Relaxed surfaces of Mg16Cd7Sb2Te23 (P1)

Miller indices refer to the conventional cell with roughly a = 9.1 Å, b = 12.9 Å, c = 13.7 Å, alpha = 90.0°, beta = 90.1°, gamma = 91.1°. A slab's termination, or an adsorbate's site, needn't be the most stable one. Unless it was free, the lattice is the bulk crystal's, which may come from another functional.

A (001) slab (7 Cd, 16 Mg, 2 Sb and 23 Te atoms), relaxed in r2SCAN with the first 16 atoms held:
48
Lattice="9.1496 0 0 -0.2405 13.0218 0 0 0 26.0133" pbc="T T F"
Mg 9.134 0.003 11.805
Te 2.165 4.938 11.83
Te 6.775 4.954 11.807
Mg 4.459 6.531 11.847
Mg -0.097 6.578 11.827
Te 6.622 11.382 11.799
Te 2.038 11.412 11.87
Mg 4.32 12.985 11.873
Te 4.558 1.643 14.098
Te 9.099 1.576 14.13
Cd 2.222 3.264 14.129
Cd 6.853 3.31 14.124
Te 4.391 8.162 14.128
Te 8.95 8.167 14.127
Mg 2.087 9.762 14.12
Mg 6.665 9.794 14.12
Sb 2.29 11.363 6.913
Sb 4.623 0.236 7.111
Te 2.172 4.767 7.118
Te 6.753 4.77 7.101
Te 6.583 11.458 7.218
Cd 0 12.688 7.706
Mg 4.462 6.072 7.798
Mg 9.033 6.086 7.819
Cd 2.174 10.004 9.35
Mg 2.184 3.346 9.486
Mg 6.789 3.349 9.469
Te 8.994 8.24 9.53
Mg 6.639 9.796 9.493
Te 4.505 1.661 9.638
Te 9.071 1.722 9.612
Te 4.401 8.154 9.578
Te 2.167 4.96 16.415
Te 6.745 4.989 16.398
Te 2.033 11.443 16.355
Te 6.638 11.425 16.392
Mg 9.137 0.048 16.513
Cd 4.57 0.098 16.525
Mg -0.122 6.599 16.494
Mg 4.436 6.598 16.491
Cd 6.825 2.823 18.146
Mg 2.242 2.848 18.164
Cd 2.127 9.319 18.152
Mg 6.694 9.344 18.18
Te -0.017 1.498 18.873
Te 4.511 1.535 18.938
Te 4.434 7.999 18.888
Te 8.963 8.003 18.886

A (001) slab (7 Cd, 16 Mg, 2 Sb and 23 Te atoms), relaxed in r2SCAN with the first 16 atoms held:
48
Lattice="9.1496 0 0 -0.2405 13.0218 0 0 0 26.0206" pbc="T T F"
Te 4.558 1.643 11.824
Cd 6.853 3.31 11.85
Mg 2.087 9.762 11.845
Mg 6.665 9.794 11.845
Te 9.099 1.576 11.856
Cd 2.222 3.264 11.855
Te 4.391 8.162 11.854
Te 8.95 8.167 11.853
Te 6.771 4.975 14.146
Mg 4.448 6.541 14.141
Te 1.997 11.368 14.128
Cd 4.314 12.959 14.077
Mg 9.131 0.013 14.181
Te 2.168 4.929 14.161
Mg -0.088 6.58 14.159
Te 6.653 11.354 14.182
Te 4.528 1.545 7.129
Te 9.104 1.538 7.136
Te 4.44 8.006 7.106
Te 8.969 8.022 7.107
Mg 2.239 2.842 7.827
Mg 6.815 2.84 7.822
Cd 2.135 9.333 7.842
Mg 6.698 9.356 7.809
Mg 4.574 0.065 9.464
Mg 9.137 0.053 9.467
Mg 4.446 6.59 9.498
Mg 9.025 6.599 9.491
Te 2.167 4.966 9.57
Te 6.75 4.974 9.55
Te 6.62 11.445 9.589
Te 2.055 11.472 9.63
Te 4.492 1.64 16.373
Te 9.082 1.708 16.387
Te 4.399 8.146 16.418
Mg 2.184 3.338 16.51
Cd 6.777 3.392 16.548
Te 8.987 8.224 16.465
Mg 6.634 9.79 16.504
Cd 2.168 9.992 16.663
Mg 4.456 6.072 18.209
Mg 9.028 6.08 18.186
Cd -0.005 12.673 18.289
Te 6.578 11.45 18.777
Sb 4.617 0.231 18.89
Te 2.168 4.759 18.878
Te 6.746 4.798 18.975
Sb 2.283 11.353 19.095

A (100) slab (14 Cd, 32 Mg, 4 Sb and 46 Te atoms), relaxed in r2SCAN with the first 48 atoms held:
96
Lattice="13.024 0 0 0.0051 13.8726 0 0 0 30.751" pbc="T T F"
Mg 3.139 6.923 11.673
Mg 3.131 11.598 11.667
Te 4.724 0.014 11.8
Te 11.198 0.054 11.792
Cd 3.048 2.313 11.828
Mg 9.547 2.304 11.813
Te 4.714 4.62 11.808
Te 11.155 4.586 11.756
Te 4.673 9.261 11.797
Cd 9.653 7.007 11.996
Cd 9.666 11.521 11.998
Sb 11.317 9.259 12.068
Te 1.489 6.749 13.946
Te 1.522 11.79 13.959
Mg 6.274 0.029 14.124
Mg 12.729 0.055 14.103
Te 1.385 2.28 14.134
Te 7.905 2.31 14.087
Cd 12.703 4.534 14.101
Mg 6.284 4.597 14.117
Mg 6.26 9.257 14.117
Te 7.819 6.929 14.187
Te 7.829 11.579 14.188
Sb 12.94 9.258 14.413
Cd 3.03 6.91 16.344
Mg 3.015 11.598 16.338
Mg 9.495 2.299 16.391
Te 4.675 4.6 16.41
Te 11.055 4.636 16.41
Te 4.602 9.285 16.382
Te 4.659 13.859 16.41
Te 11.089 13.852 16.376
Cd 3.008 2.303 16.459
Mg 9.366 6.886 16.502
Mg 9.384 11.613 16.5
Te 10.859 9.242 16.661
Te 7.826 2.305 18.646
Te 1.301 6.909 18.598
Te 1.319 11.591 18.565
Mg 6.235 0.004 18.717
Te 1.234 2.308 18.673
Mg 6.237 4.61 18.73
Mg 12.694 4.633 18.678
Mg 6.205 9.254 18.703
Mg 12.69 13.855 18.676
Te 7.785 6.939 18.8
Te 7.805 11.559 18.799
Cd 12.709 9.256 18.896
Te 4.94 4.616 7.08
Te 11.282 4.649 7.117
Te 4.938 9.286 7.087
Te 4.911 13.855 7.092
Te 11.294 13.864 7.123
Te 11.323 9.255 7.234
Mg 3.57 11.563 7.726
Cd 3.6 2.31 7.838
Mg 10.038 2.32 7.793
Cd 3.623 6.95 7.768
Mg 10.029 6.948 7.895
Mg 10.037 11.565 7.892
Mg 12.807 0.001 9.436
Mg 12.807 4.635 9.424
Te 1.376 2.32 9.532
Mg 6.347 4.637 9.482
Te 1.433 6.91 9.497
Mg 6.342 9.263 9.487
Te 1.451 11.604 9.467
Mg 6.348 13.864 9.468
Te 7.919 2.312 9.55
Te 7.93 6.957 9.671
Cd 12.798 9.261 9.658
Te 7.946 11.558 9.676
Te 10.994 4.609 20.917
Mg 2.881 6.987 20.899
Mg 2.88 11.504 20.885
Te 4.494 13.828 20.95
Te 11.033 0.023 20.951
Cd 2.853 2.307 21.035
Mg 9.384 2.301 21.022
Te 4.489 4.659 20.959
Te 4.536 9.248 20.957
Sb 11.078 9.25 21.098
Cd 9.405 7.007 21.238
Cd 9.421 11.503 21.237
Mg 0.087 0.027 22.714
Cd 0.097 4.597 22.687
Mg 6.594 4.63 22.739
Mg 6.594 13.863 22.734
Mg 6.622 9.251 22.778
Te 1.379 7.051 23.305
Te 1.368 11.466 23.279
Te 7.887 2.308 23.354
Te 1.434 2.298 23.496
Sb 12.558 9.255 23.472
Te 7.807 6.921 23.574
Te 7.816 11.579 23.57
